Relaxed structures from a DFT study of Hf on Ge's site in Ge (Fd-3m)

They can include metastable forms and reference structures, such as a clean host or a free molecule. Learned potentials proposed many of the starting structures, and made any amorphous part.

A periodic cell (Ge255Hf), relaxed in r2SCAN:
256
Lattice="-11.352 11.352 11.352 11.352 -11.352 11.352 11.352 11.352 -11.352" pbc="T T T"
Ge 9.915 12.777 -9.915
Ge 8.493 8.533 -8.493
Ge 8.486 14.189 -8.486
Ge 7.077 7.117 -7.077
Ge 9.932 9.95 -7.089
Ge 7.053 12.778 -7.054
Ge 12.831 7.171 -7.027
Ge 5.66 8.53 -5.661
Ge 8.504 11.36 -5.666
Ge 8.494 5.72 -5.643
Ge 11.341 8.546 -5.646
Ge 5.611 14.184 -5.611
Ge 4.254 7.088 -4.254
Ge 4.25 18.441 -4.251
Ge 7.096 4.26 -4.244
Ge 9.933 7.116 -4.232
Ge 7.085 9.947 -4.247
Ge 4.151 12.785 -4.151
Ge 7.075 15.611 -4.246
Ge 2.836 2.837 -2.836
Ge 5.674 5.676 -2.83
Ge 11.356 5.676 -2.838
Ge 17.022 5.664 -2.834
Ge 2.839 8.502 -2.839
Ge 8.505 8.53 -2.822
Ge 5.658 11.358 -2.829
Ge 8.504 14.193 -2.835
Ge 5.638 17.004 -2.82
Ge 2.833 19.862 -2.833
Ge 2.645 14.127 -2.645
Ge 1.413 1.421 -1.413
Ge 18.439 1.424 -1.422
Ge 4.259 4.249 -1.416
Ge 9.939 4.254 -1.42
Ge 15.599 4.25 -1.422
Ge 1.422 7.078 -1.422
Ge 7.104 7.085 -1.411
Ge 12.777 7.096 -1.417
Ge 4.277 9.905 -1.421
Ge 9.932 9.94 -1.408
Ge 7.083 12.776 -1.415
Ge 4.199 15.587 -1.389
Ge 1.416 18.432 -1.417
Ge 1.152 12.645 -1.152
Ge 2.843 0.004 -0.006
Ge 8.522 0.002 0
Ge 14.178 0.009 0.002
Ge 19.862 0.01 0
Ge -0.011 2.838 0.01
Ge 5.683 2.833 -0.001
Ge 11.36 2.845 0.002
Ge 17.021 2.839 0.002
Ge 2.84 5.665 0
Ge 8.524 5.668 0.003
Ge 14.207 5.69 0.003
Ge 0.012 8.502 -0.012
Ge 5.686 8.495 0.005
Ge 11.354 8.513 0.002
Ge 2.847 11.288 -0.011
Ge 8.507 11.356 0.001
Ge 5.656 14.183 0.008
Ge 2.824 17.036 0.043
Ge 0.009 19.873 -0.009
Ge -0.757 12.83 0.757
Hf -1.265 15.394 1.265
Ge 1.386 15.519 1.331
Ge 1.416 -1.406 1.417
Ge 7.101 -1.415 1.419
Ge 12.76 -1.412 1.42
Ge 18.441 -1.402 1.42
Ge 4.26 1.419 1.42
Ge 9.941 1.422 1.421
Ge 15.602 1.423 1.423
Ge 7.108 4.243 1.421
Ge 1.417 4.253 1.423
Ge 12.783 4.267 1.422
Ge 18.439 4.256 1.427
Ge -1.41 7.091 1.41
Ge 4.278 7.064 1.42
Ge 9.938 7.092 1.422
Ge 1.484 9.856 1.43
Ge 7.093 9.931 1.419
Ge 4.238 12.748 1.408
Ge 7.087 15.605 1.412
Ge -1.431 18.488 1.431
Ge 0.049 11.397 2.665
Ge 2.858 -2.808 2.827
Ge 8.518 -2.837 2.836
Ge 14.174 -2.822 2.847
Ge 0 0.01 2.841
Ge 5.685 0.006 2.839
Ge 11.351 0.004 2.845
Ge 17.018 0.008 2.848
Ge 2.84 2.837 2.839
Ge 8.524 2.834 2.844
Ge 14.187 2.841 2.848
Ge -0.006 5.67 2.841
Ge 5.691 5.658 2.838
Ge 11.356 5.674 2.844
Ge -2.822 8.522 2.822
Ge 8.515 8.515 2.834
Ge 14.194 8.504 2.845
Ge 5.667 11.348 2.834
Ge -2.844 14.082 2.843
Ge 2.84 14.208 2.819
Ge 8.508 14.186 2.828
Ge 2.869 8.456 2.853
Ge 0.068 17.105 2.927
Ge -4.249 7.104 4.249
Ge -1.385 9.996 4.157
Ge 1.416 12.762 4.2
Ge 7.088 12.769 4.249
Ge 4.267 15.606 4.241
Ge 7.1 -4.256 4.255
Ge 4.267 -1.405 4.266
Ge 9.933 -1.421 4.259
Ge 15.599 -1.405 4.267
Ge 1.422 1.424 4.264
Ge 7.103 1.417 4.264
Ge 12.766 1.423 4.269
Ge -1.427 4.256 4.265
Ge 4.26 4.253 4.258
Ge 9.94 4.253 4.265
Ge 15.598 4.259 4.277
Ge 1.417 7.08 4.265
Ge 7.096 7.096 4.251
Ge 12.774 7.083 4.275
Ge 4.253 9.925 4.255
Ge 9.933 9.937 4.25
Ge -4.294 12.745 4.294
Ge -1.465 15.646 4.303
Ge -0.003 8.553 5.63
Ge 0.002 14.182 5.643
Ge 14.182 -5.676 5.677
Ge 11.347 -2.857 5.666
Ge 5.679 -2.838 5.675
Ge 2.846 0.011 5.685
Ge 8.518 -0.004 5.685
Ge 14.18 0.006 5.694
Ge -0.002 2.839 5.682
Ge 5.679 2.839 5.676
Ge 11.344 2.831 5.695
Ge -2.849 5.677 5.679
Ge 2.834 5.664 5.682
Ge 8.516 5.684 5.669
Ge 14.172 5.652 5.714
Ge -5.675 8.506 5.675
Ge 5.676 8.514 5.672
Ge 11.354 8.523 5.671
Ge -2.808 11.342 5.655
Ge 2.824 11.359 5.655
Ge 8.513 11.358 5.667
Ge -5.686 14.212 5.686
Ge 5.675 14.191 5.672
Ge 2.857 17.01 5.686
Ge 4.263 -4.256 7.099
Ge 9.932 -4.288 7.074
Ge 1.429 -1.4 7.114
Ge 7.097 -1.427 7.099
Ge 12.773 -1.447 7.075
Ge -1.423 1.423 7.102
Ge 4.273 1.421 7.106
Ge 9.944 1.396 7.114
Ge 1.422 4.25 7.105
Ge 7.11 4.254 7.084
Ge -1.419 7.118 7.066
Ge 4.252 7.096 7.089
Ge 9.931 7.106 7.086
Ge -4.247 9.929 7.08
Ge 1.416 9.938 7.08
Ge 7.086 9.947 7.085
Ge -7.096 12.77 7.096
Ge -1.413 12.774 7.083
Ge 4.245 12.773 7.079
Ge 1.407 15.602 7.083
Ge 7.094 15.605 7.092
Ge 12.74 4.235 7.153
Ge 11.352 -5.687 8.511
Ge 8.498 -2.896 8.483
Ge 2.846 -2.835 8.521
Ge 11.363 -0.064 8.505
Ge -0.003 0.009 8.525
Ge 5.697 0.007 8.528
Ge 2.845 2.834 8.524
Ge 8.533 2.856 8.512
Ge -0.003 5.69 8.496
Ge 5.666 5.658 8.495
Ge 11.309 5.684 8.528
Ge -2.845 8.504 8.51
Ge 2.831 8.517 8.505
Ge 8.525 8.544 8.493
Ge -0.004 11.348 8.507
Ge -5.665 11.351 8.503
Ge 5.666 11.363 8.506
Ge -2.83 14.186 8.512
Ge 2.828 14.186 8.507
Ge 9.928 -7.099 9.935
Ge 7.087 -4.272 9.934
Ge 9.922 -1.496 9.868
Ge 4.272 -1.414 9.935
Ge 1.423 1.419 9.942
Ge 7.152 1.41 9.936
Ge -1.422 4.267 9.921
Ge 4.269 4.25 9.944
Ge -4.275 7.083 9.93
Ge 1.417 7.096 9.927
Ge 7.027 7.171 9.873
Ge -7.092 9.934 9.925
Ge -1.424 9.927 9.928
Ge 9.934 9.946 9.935
Ge 4.238 9.952 9.923
Ge -4.251 12.767 9.93
Ge 1.41 12.771 9.929
Ge 10.021 4.167 9.965
Ge 8.687 0.045 11.302
Ge -0.002 2.845 11.343
Ge -2.844 5.674 11.348
Ge 2.837 5.676 11.348
Ge 8.425 5.753 11.284
Ge -5.672 8.523 11.35
Ge -0.002 8.513 11.35
Ge 8.511 -5.682 11.358
Ge 5.722 -2.799 11.355
Ge 2.845 -0.004 11.356
Ge 5.709 2.83 11.35
Ge 5.646 8.546 11.363
Ge 7.195 -1.356 12.737
Ge 4.285 -4.234 12.771
Ge 1.424 -1.425 12.776
Ge -1.421 1.422 12.763
Ge 4.269 1.422 12.765
Ge 1.42 4.254 12.764
Ge 7.049 4.294 12.817
Ge -7.086 7.106 12.773
Ge -1.422 7.092 12.766
Ge 4.232 7.116 12.771
Ge 5.673 -5.675 14.201
Ge 0 0.002 14.181
Ge 5.697 -0.01 14.16
Ge 2.84 2.834 14.182
Ge -5.669 5.683 14.187
Ge -0.003 5.668 14.18
Ge 5.642 5.72 14.21
Ge 4.272 -1.423 15.599
Ge 1.422 1.415 15.603
Ge -1.421 4.243 15.595
Ge 4.244 4.26 15.607
Ge 1.411 7.085 15.6
Ge 2.849 -0.001 17.017
Ge 0.001 2.833 17.021
Ge -2.838 5.657 17.012
Ge 1.427 -1.418 18.444
Ge -1.421 1.419 18.443
Ge 1.415 4.249 18.445
Ge 0.005 0.004 19.86
Ge -2.839 2.837 19.864

A periodic cell (Ge255Hf), relaxed in HSE06:
256
Lattice="-11.372 11.372 11.372 11.372 -11.372 11.372 11.372 11.372 -11.372" pbc="T T T"
Ge 9.951 12.791 -9.95
Ge 8.528 8.529 -8.529
Ge 11.372 11.369 -8.529
Ge 7.108 7.108 -7.108
Ge 12.79 7.109 -7.11
Ge 9.949 9.95 -7.107
Ge 11.372 8.529 -5.686
Ge 8.527 11.368 -5.684
Ge 12.792 4.265 -4.265
Ge 4.265 7.108 -4.266
Ge 9.951 7.108 -4.265
Ge 15.625 7.108 -4.276
Ge 7.105 9.948 -4.263
Ge 4.261 12.792 -4.263
Ge 9.948 12.766 -4.237
Ge 7.079 15.635 -4.237
Ge 5.703 5.689 -2.861
Ge 17.04 5.684 -2.861
Ge 8.53 2.845 -2.844
Ge 14.213 2.845 -2.842
Ge 11.371 5.687 -2.843
Ge 2.843 8.53 -2.844
Ge 8.53 8.528 -2.842
Ge 14.213 8.528 -2.844
Ge 5.685 11.372 -2.842
Ge 11.374 11.355 -2.826
Ge 2.841 14.217 -2.842
Ge 8.527 14.214 -2.839
Ge 5.668 17.06 -2.826
Ge 12.793 1.433 -1.411
Ge 18.48 1.422 -1.421
Ge 4.292 4.262 -1.45
Ge 9.95 4.266 -1.421
Ge 15.634 4.265 -1.423
Ge 7.109 7.108 -1.423
Ge 12.792 7.107 -1.421
Ge 9.95 9.94 -1.411
Ge 4.264 9.951 -1.421
Ge 1.421 12.796 -1.423
Ge 7.106 12.793 -1.419
Ge 4.253 15.637 -1.411
Ge 1.42 18.479 -1.421
Ge 8.53 0 0.001
Ge 14.214 0.001 0.001
Ge 19.9 -0.001 0
Ge 5.69 2.841 -0.002
Ge 11.371 2.85 0.006
Ge 17.056 2.843 0
Ge 2.878 5.682 -0.036
Ge 8.529 5.687 0
Ge 14.214 5.686 0
Ge 5.687 8.53 0
Ge 11.372 8.523 0.006
Ge 2.843 11.374 0
Ge 8.53 11.372 0.001
Ge 0 14.216 0
Ge 5.685 14.217 0.001
Ge 2.836 17.059 0.006
Ge -0.001 19.901 0
Ge 1.512 4.173 1.331
Ge 12.792 -1.422 1.422
Ge 18.478 -1.423 1.422
Ge 4.293 1.393 1.419
Ge 9.95 1.422 1.423
Ge 15.634 1.421 1.422
Ge 7.109 4.264 1.42
Ge 12.794 4.268 1.424
Ge 18.475 4.266 1.422
Ge 4.267 7.108 1.422
Ge 9.949 7.105 1.424
Ge 1.421 9.955 1.422
Ge 7.109 9.952 1.422
Ge 4.265 12.796 1.422
Ge 1.418 15.636 1.424
Ge -1.419 18.481 1.424
Ge 2.843 -2.843 2.843
Ge 5.704 -0.018 2.845
Ge 11.372 0 2.843
Ge 17.04 -0.017 2.841
Ge 2.88 2.806 2.838
Ge 8.529 2.843 2.843
Ge 14.214 2.843 2.843
Ge 19.865 2.808 2.847
Hf 0.001 5.687 2.841
Ge 5.689 5.687 2.843
Ge 11.371 5.686 2.843
Ge 17.054 5.687 2.843
Ge 8.529 8.53 2.843
Ge 2.878 8.566 2.848
Ge -0.001 11.376 2.843
Ge 5.703 11.39 2.841
Ge -2.844 14.216 2.843
Ge 2.843 14.216 2.843
Ge 0 17.058 2.843
Ge 7.107 -4.265 4.264
Ge 12.79 -4.267 4.265
Ge 4.265 -1.423 4.264
Ge 9.951 -1.422 4.264
Ge 15.625 -1.432 4.265
Ge 1.421 1.419 4.264
Ge 7.109 1.421 4.264
Ge 12.793 1.422 4.264
Ge 18.451 1.394 4.267
Ge 4.267 4.265 4.264
Ge 9.949 4.268 4.262
Ge 15.635 4.264 4.265
Ge 7.109 7.109 4.266
Ge 12.794 7.105 4.262
Ge -1.421 9.954 4.264
Ge 4.292 9.979 4.267
Ge 9.95 9.95 4.264
Ge -4.266 12.796 4.264
Ge 1.422 12.796 4.265
Ge 7.118 12.805 4.265
Ge -1.419 15.636 4.262
Ge 4.264 15.638 4.263
Ge -1.511 4.177 4.353
Ge 1.511 7.198 4.355
Ge 8.528 -5.686 5.686
Ge 14.215 -5.685 5.686
Ge 5.685 -2.844 5.684
Ge 11.372 -2.843 5.686
Ge 17.057 -2.844 5.685
Ge 2.843 -0.001 5.686
Ge 8.53 0.001 5.684
Ge 14.213 0 5.685
Ge -0.005 2.808 5.721
Ge 5.687 2.843 5.686
Ge 11.372 2.85 5.68
Ge 17.053 2.842 5.688
Ge -2.879 5.682 5.721
Ge 2.879 5.691 5.722
Ge 8.529 5.686 5.686
Ge 14.214 5.687 5.686
Ge -5.688 8.53 5.686
Ge 5.69 8.532 5.688
Ge 11.371 8.523 5.68
Ge 0.004 8.566 5.722
Ge -2.844 11.374 5.686
Ge 2.845 11.377 5.688
Ge 8.53 11.373 5.685
Ge -5.686 14.217 5.685
Ge -0.001 14.216 5.686
Ge 5.686 14.217 5.685
Ge -2.837 17.059 5.68
Ge 2.836 17.058 5.68
Ge 7.106 -7.107 7.106
Ge 9.949 -4.263 7.106
Ge 1.421 -1.423 7.109
Ge 7.105 -1.419 7.104
Ge 12.793 -1.42 7.106
Ge 4.264 1.422 7.107
Ge 9.95 1.433 7.097
Ge 1.421 4.266 7.111
Ge 7.109 4.265 7.109
Ge 12.793 4.266 7.107
Ge -7.11 7.108 7.108
Ge -1.421 7.108 7.111
Ge 4.293 7.111 7.136
Ge 9.95 7.107 7.107
Ge 12.794 9.94 7.096
Ge -4.264 9.95 7.107
Ge 1.424 9.979 7.136
Ge 7.111 9.953 7.109
Ge -7.106 12.792 7.104
Ge -1.422 12.796 7.108
Ge 4.266 12.798 7.109
Ge -4.254 15.637 7.097
Ge 8.528 -8.529 8.528
Ge 11.372 -5.686 8.526
Ge 8.526 -2.84 8.524
Ge 5.685 0.001 8.528
Ge 11.374 0.018 8.511
Ge 2.843 2.843 8.53
Ge 8.53 2.845 8.528
Ge 0 5.687 8.532
Ge 5.703 5.684 8.547
Ge 11.372 5.686 8.529
Ge -2.844 8.53 8.53
Ge 2.845 8.531 8.533
Ge 8.53 8.528 8.53
Ge 14.214 8.528 8.528
Ge -5.685 11.372 8.528
Ge -0.002 11.39 8.547
Ge 5.686 11.373 8.53
Ge 11.369 11.354 8.511
Ge 9.95 -7.106 9.947
Ge 7.078 -4.261 9.922
Ge 12.792 -4.264 9.947
Ge 4.261 -1.419 9.949
Ge 9.947 -1.392 9.922
Ge 7.105 1.425 9.949
Ge -7.106 9.948 9.948
Ge 9.95 9.949 9.949
Ge -4.262 12.792 9.949
Ge 1.421 1.421 9.952
Ge -1.423 4.264 9.952
Ge 4.265 4.265 9.952
Ge 9.951 4.265 9.951
Ge -4.266 7.108 9.952
Ge 1.422 7.109 9.952
Ge 7.118 7.108 9.961
Ge -1.421 9.952 9.952
Ge 4.266 9.953 9.954
Ge 11.376 -8.565 11.335
Ge 8.492 -5.681 11.336
Ge 11.367 -2.806 11.336
Ge 5.681 -2.84 11.37
Ge 2.841 0.001 11.373
Ge 8.526 0.005 11.37
Ge 0 2.843 11.372
Ge 5.685 2.845 11.373
Ge -2.844 5.687 11.372
Ge 2.843 5.686 11.372
Ge 8.535 5.686 11.379
Ge -5.685 8.528 11.373
Ge 0 8.53 11.372
Ge 5.687 8.528 11.374
Ge -8.527 11.368 11.37
Ge 9.86 -4.174 12.702
Ge 4.262 -4.263 12.792
Ge 1.42 -1.422 12.794
Ge 7.079 -1.393 12.791
Ge -1.421 1.422 12.794
Ge 4.253 1.433 12.793
Ge 9.949 1.424 12.792
Ge -4.264 4.266 12.794
Ge 1.418 4.268 12.793
Ge 7.108 4.265 12.795
Ge -7.108 7.108 12.794
Ge -1.419 7.105 12.792
Ge 4.264 7.107 12.794
Ge -9.95 9.949 12.792
Ge -4.254 9.94 12.793
Ge 2.842 -2.842 14.215
Ge 8.493 -2.807 14.21
Ge -0.001 0.001 14.215
Ge 5.668 0.018 14.217
Ge -2.837 2.85 14.214
Ge 2.836 2.85 14.216
Ge -5.686 5.686 14.215
Ge 0 5.686 14.215
Ge 5.686 5.687 14.215
Ge -2.837 8.523 14.216
Ge 2.836 8.523 14.214
Ge 7.104 -4.264 15.636
Ge 4.262 -1.42 15.636
Ge 1.42 1.422 15.636
Ge -1.419 4.268 15.637
Ge 4.264 4.266 15.636
Ge 2.842 0 17.056
Ge -0.001 2.843 17.058
Ge -1.422 1.421 18.478
Ge 1.422 4.264 18.478
Ge 2.845 2.841 19.896
Ge 1.424 1.393 21.294

A periodic cell (Ge255Hf), relaxed in r2SCAN:
256
Lattice="-11.352 11.352 11.352 11.352 -11.352 11.352 11.352 11.352 -11.352" pbc="T T T"
Ge 9.933 12.768 -9.932
Ge 8.513 8.514 -8.514
Ge 11.352 11.349 -8.514
Ge 7.095 7.095 -7.096
Ge 12.768 7.096 -7.097
Ge 9.932 9.932 -7.094
Ge 5.675 8.513 -5.677
Ge 11.351 8.514 -5.676
Ge 8.511 11.348 -5.674
Ge 12.769 4.258 -4.257
Ge 4.257 7.095 -4.259
Ge 9.933 7.095 -4.257
Ge 15.598 7.096 -4.267
Ge 7.093 9.93 -4.255
Ge 12.77 9.931 -4.256
Ge 4.253 12.769 -4.255
Ge 4.255 18.447 -4.256
Ge 9.93 12.743 -4.229
Ge 7.067 15.606 -4.229
Ge 5.693 5.678 -2.855
Ge 17.01 5.674 -2.855
Ge 8.515 2.839 -2.839
Ge 14.188 2.84 -2.837
Ge 11.351 5.676 -2.838
Ge 2.838 8.514 -2.839
Ge 8.514 8.513 -2.837
Ge 14.188 8.513 -2.839
Ge 11.354 11.335 -2.82
Ge 5.675 11.351 -2.837
Ge 2.836 14.191 -2.837
Ge 8.511 14.188 -2.833
Ge 5.658 17.03 -2.82
Ge 2.836 19.864 -2.839
Ge 12.771 1.43 -1.408
Ge 18.447 1.42 -1.418
Ge 4.285 4.254 -1.447
Ge 9.933 4.258 -1.418
Ge 15.606 4.257 -1.42
Ge 7.096 7.095 -1.42
Ge 12.77 7.094 -1.418
Ge 4.256 9.933 -1.418
Ge 9.932 9.922 -1.408
Ge 1.418 12.773 -1.42
Ge 7.093 12.769 -1.415
Ge 4.246 15.608 -1.408
Ge 1.418 18.446 -1.418
Ge 8.515 -0.001 0.001
Ge 14.188 0.001 0.002
Ge 19.865 -0.001 0
Ge 5.68 2.836 -0.002
Ge 11.351 2.844 0.006
Ge 17.026 2.838 0
Ge 2.873 5.67 -0.035
Ge 8.514 5.676 0
Ge 14.189 5.676 0
Ge 5.677 8.514 0
Ge 11.352 8.508 0.006
Ge 2.838 11.353 0
Ge 8.514 11.351 0.002
Ge -0.001 14.19 0
Ge 5.675 14.191 0.002
Ge 2.831 17.029 0.006
Ge 0 19.866 0
Ge 1.504 4.172 1.334
Ge 1.419 -1.42 1.418
Ge 12.77 -1.42 1.42
Ge 18.445 -1.421 1.42
Ge 4.285 1.391 1.416
Ge 9.933 1.419 1.42
Ge 15.607 1.418 1.42
Ge 7.096 4.256 1.418
Ge 12.771 4.26 1.422
Ge 18.444 4.258 1.42
Ge 4.259 7.095 1.42
Ge 9.932 7.092 1.422
Ge 1.418 9.936 1.42
Ge 7.096 9.934 1.42
Ge 4.257 12.773 1.419
Ge 1.416 15.608 1.422
Ge -1.417 18.448 1.422
Ge 2.838 -2.838 2.838
Ge 5.693 -0.018 2.84
Ge 11.351 0 2.838
Ge 17.01 -0.017 2.836
Ge 2.872 2.803 2.832
Ge 8.514 2.838 2.838
Ge 14.189 2.838 2.838
Ge 19.831 2.804 2.844
Hf 0 5.676 2.837
Ge 5.679 5.676 2.838
Ge 11.351 5.676 2.838
Ge 17.024 5.676 2.838
Ge 2.872 8.549 2.844
Ge 8.513 8.514 2.838
Ge -0.001 11.355 2.838
Ge 5.693 11.37 2.836
Ge -2.839 14.19 2.838
Ge 2.838 14.19 2.838
Ge -0.001 17.028 2.838
Ge 7.095 -4.258 4.257
Ge 12.768 -4.26 4.258
Ge 4.258 -1.421 4.257
Ge 9.933 -1.42 4.257
Ge 15.598 -1.43 4.258
Ge 1.418 1.416 4.257
Ge 7.096 1.418 4.257
Ge 12.77 1.419 4.256
Ge 18.418 1.391 4.26
Ge -1.504 4.173 4.342
Ge 4.259 4.258 4.257
Ge 9.932 4.26 4.255
Ge 15.607 4.256 4.258
Ge 7.096 7.096 4.258
Ge 12.771 7.092 4.255
Ge 1.504 7.18 4.342
Ge -1.419 9.936 4.256
Ge 9.933 9.932 4.256
Ge 4.285 9.961 4.26
Ge -4.259 12.773 4.257
Ge 1.419 12.772 4.258
Ge 7.105 12.782 4.258
Ge -1.417 15.608 4.255
Ge 4.256 15.61 4.256
Ge 8.513 -5.676 5.676
Ge 14.19 -5.676 5.676
Ge 5.675 -2.839 5.675
Ge 11.351 -2.838 5.676
Ge 2.838 -0.001 5.676
Ge 8.514 0.001 5.675
Ge 14.188 -0.001 5.675
Ge -0.006 2.804 5.711
Ge 5.676 2.838 5.676
Ge 11.352 2.844 5.67
Ge 17.023 2.836 5.678
Ge -2.873 5.67 5.71
Ge 2.872 5.682 5.711
Ge 8.514 5.676 5.676
Ge 14.189 5.676 5.676
Ge -5.678 8.514 5.676
Ge 0.006 8.549 5.711
Ge 5.68 8.516 5.679
Ge 11.351 8.508 5.67
Ge -2.839 11.353 5.676
Ge 2.84 11.357 5.678
Ge 8.515 11.353 5.675
Ge -5.676 14.191 5.675
Ge -0.001 14.19 5.676
Ge 5.676 14.191 5.675
Ge -2.832 17.029 5.67
Ge 2.831 17.027 5.67
Ge 7.093 -7.095 7.093
Ge 12.771 -7.096 7.094
Ge 9.931 -4.256 7.094
Ge 7.092 -1.417 7.092
Ge 12.77 -1.418 7.093
Ge 4.256 1.42 7.095
Ge 9.932 1.43 7.085
Ge 1.418 4.258 7.098
Ge 7.096 4.257 7.096
Ge 12.77 4.258 7.095
Ge -1.419 7.095 7.098
Ge 4.285 7.098 7.123
Ge 9.933 7.094 7.095
Ge -4.257 9.932 7.094
Ge 7.098 9.935 7.097
Ge 12.771 9.922 7.085
Ge 1.421 9.961 7.123
Ge -7.094 12.769 7.092
Ge -1.419 12.773 7.096
Ge 4.258 12.774 7.097
Ge -4.247 15.608 7.084
Ge 8.513 -8.514 8.513
Ge 11.351 -5.676 8.511
Ge 8.511 -2.836 8.509
Ge 5.674 0.001 8.513
Ge 11.354 0.018 8.497
Ge 2.838 2.838 8.515
Ge 8.514 2.84 8.513
Ge 0 5.676 8.517
Ge 5.693 5.674 8.532
Ge 11.351 5.676 8.514
Ge -2.838 8.514 8.515
Ge 2.84 8.516 8.519
Ge 8.515 8.513 8.515
Ge 11.349 11.334 8.497
Ge -5.676 11.351 8.513
Ge -0.003 11.37 8.532
Ge 5.676 11.353 8.515
Ge 9.933 -7.094 9.93
Ge 7.066 -4.254 9.905
Ge 12.77 -4.257 9.93
Ge 4.253 -1.417 9.931
Ge 9.93 -1.391 9.905
Ge 1.418 1.418 9.935
Ge 7.092 1.422 9.931
Ge -1.42 4.256 9.934
Ge 4.257 4.257 9.935
Ge 9.933 4.258 9.934
Ge -4.258 7.095 9.935
Ge 1.42 7.096 9.935
Ge 7.105 7.096 9.944
Ge -7.094 9.929 9.931
Ge -1.419 9.934 9.935
Ge 4.258 9.935 9.937
Ge 9.933 9.931 9.932
Ge -4.254 12.769 9.931
Ge 11.358 -8.549 11.317
Ge 8.479 -5.67 11.317
Ge 5.671 -2.836 11.35
Ge 11.346 -2.803 11.317
Ge 8.511 0.005 11.35
Ge -8.512 11.347 11.35
Ge 2.836 0.001 11.353
Ge -0.001 2.838 11.352
Ge 5.675 2.84 11.353
Ge -2.839 5.676 11.352
Ge 2.838 5.676 11.352
Ge 8.52 5.675 11.358
Ge -5.676 8.512 11.353
Ge 0 8.514 11.352
Ge 5.676 8.513 11.354
Ge 9.847 -4.172 12.686
Ge 4.255 -4.256 12.77
Ge 1.418 -1.419 12.772
Ge 7.066 -1.391 12.768
Ge -1.419 1.42 12.772
Ge 4.246 1.43 12.77
Ge 9.931 1.42 12.77
Ge -4.257 4.258 12.772
Ge 1.416 4.26 12.771
Ge 7.095 4.258 12.772
Ge -7.096 7.094 12.772
Ge -1.417 7.092 12.77
Ge 4.256 7.094 12.772
Ge -4.247 9.922 12.77
Ge 2.837 -2.838 14.19
Ge 8.479 -2.803 14.184
Ge -0.001 0 14.19
Ge 5.658 0.018 14.192
Ge -2.832 2.844 14.189
Ge 2.831 2.844 14.191
Ge -5.677 5.676 14.19
Ge -0.001 5.676 14.19
Ge 5.675 5.676 14.19
Ge -2.832 8.508 14.191
Ge 2.831 8.508 14.19
Ge 7.092 -4.257 15.608
Ge 4.255 -1.418 15.609
Ge 1.417 1.419 15.609
Ge -1.417 4.26 15.61
Ge 4.256 4.258 15.609
Ge 2.836 -0.001 17.027
Ge -0.001 2.838 17.028
Ge -1.419 1.418 18.445
Ge 2.84 2.836 19.861
Ge 1.421 1.391 21.257
